Relaxed structures from a DFT study of a free-standing (011) film of 8 cation layers cut from monoclinic (P21/c) ZrO2; with 3 HF taken up on each face per 38 Å² cell

They can include metastable forms, forms that only their symmetry keeps from distorting, and reference structures, such as a clean host or a free molecule. Many lattices were held, and may come from another functional. Learned potentials proposed many of the starting structures, and made any amorphous part.

A film (6 F, 6 H, 32 O and 16 Zr atoms), relaxed in r2SCAN+rVV10:
60
Lattice="5.1297 0 0 0.84 7.3948 0 0 0 31" pbc="T T F"
H 1.068 6.138 6.986
H 5.078 5.064 7.209
O 0.924 5.199 7.178
F 1.34 0.891 7.345
F 3.53 4.513 7.457
H 5.158 2.997 8.082
F 3.544 0.073 8.746
O 0.63 3.033 8.839
Zr 2.239 4.583 8.976
Zr 1.757 1.073 9.247
O 1.695 6.527 9.362
O 3.005 2.707 9.649
O 3.899 5.074 10.104
Zr 5.163 6.597 10.584
O 0.261 1.22 10.77
Zr 4.627 3.195 10.879
O 1.1 4.593 10.977
O 2.693 0.396 11.126
O 3.434 3.596 12.44
O 5.822 6.635 12.578
Zr 1.425 0.73 12.671
O 0.686 2.738 12.82
Zr 1.79 4.708 13.007
O 3.055 6.264 13.429
O 3.035 1.268 13.839
Zr 4.28 2.811 14.29
O 5.371 4.792 14.489
Zr 4.682 6.814 14.587
O 0.278 0.88 14.688
O 2.617 3.931 14.85
O 3.457 7.212 16.15
O 4.956 2.868 16.312
Zr 1.392 4.329 16.414
O 5.833 6.351 16.512
Zr 0.954 0.937 16.71
O 2.199 2.48 17.16
O 3.019 4.879 17.571
Zr 4.284 6.435 17.993
O 4.547 1.01 18.18
Zr 3.809 3.018 18.329
O 5.382 4.507 18.422
O 1.8 0.153 18.56
O 2.541 3.352 19.874
O 4.974 6.55 20.023
Zr 0.607 0.553 20.12
O 4.973 2.528 20.23
Zr 0.911 4.545 20.416
O 2.175 6.069 20.895
O 2.229 1.041 21.351
O 4.378 4.616 21.638
Zr 3.478 2.675 21.753
Zr 3.835 6.561 22.023
O 4.603 0.715 22.161
F 1.69 3.676 22.255
H 5.205 0.751 22.918
F 2.544 6.628 23.543
F 3.895 2.856 23.655
O 5.15 5.944 23.822
H 0.995 6.078 23.791
H 5.005 5.005 24.014

A film (6 F, 6 H, 32 O and 16 Zr atoms), relaxed in r2SCAN+rVV10:
60
Lattice="5.1297 0 0 0.84 7.3948 0 0 0 31.7" pbc="T T F"
H 1.945 5.188 6.977
O 1.406 5.47 7.725
H 1.469 6.448 7.777
F 1.274 0.791 8.042
F 3.445 3.983 8.192
H 5.05 3.155 8.816
F 3.499 0.094 9.453
O 0.595 3.055 9.516
Zr 2.241 4.554 9.681
Zr 1.708 1.065 9.957
O 1.641 6.504 10.05
O 2.909 2.675 10.492
O 3.901 5.046 10.736
Zr 5.134 6.583 11.283
O 0.207 1.209 11.468
Zr 4.611 3.188 11.591
O 1.071 4.609 11.695
O 2.612 0.314 11.82
O 3.443 3.664 13.155
O 5.78 6.638 13.286
Zr 1.39 0.727 13.379
O 0.666 2.739 13.513
Zr 1.759 4.715 13.716
O 2.999 6.277 14.186
O 3.031 1.277 14.496
Zr 4.255 2.826 14.995
O 5.339 4.801 15.202
Zr 4.66 6.828 15.291
O 0.256 0.9 15.394
O 2.571 3.903 15.555
O 3.449 7.261 16.858
O 4.925 2.88 17.02
Zr 1.363 4.344 17.123
O 5.814 6.37 17.214
Zr 0.928 0.955 17.418
O 2.16 2.501 17.892
O 3.007 4.899 18.253
Zr 4.262 6.458 18.697
O 4.521 1.03 18.891
Zr 3.788 3.04 19.034
O 5.361 4.532 19.127
O 1.767 0.156 19.265
O 2.525 3.39 20.58
O 4.949 6.57 20.729
Zr 0.582 0.575 20.827
O 4.953 2.553 20.934
Zr 0.887 4.57 21.124
O 2.148 6.094 21.611
O 2.21 1.066 22.048
O 4.356 4.641 22.35
Zr 3.455 2.701 22.457
Zr 3.814 6.586 22.73
O 4.582 0.741 22.866
F 1.664 3.695 22.959
H 5.182 0.778 23.623
F 2.526 6.665 24.252
F 3.865 2.877 24.361
O 5.132 5.976 24.528
H 0.977 6.112 24.497
H 4.99 5.037 24.723
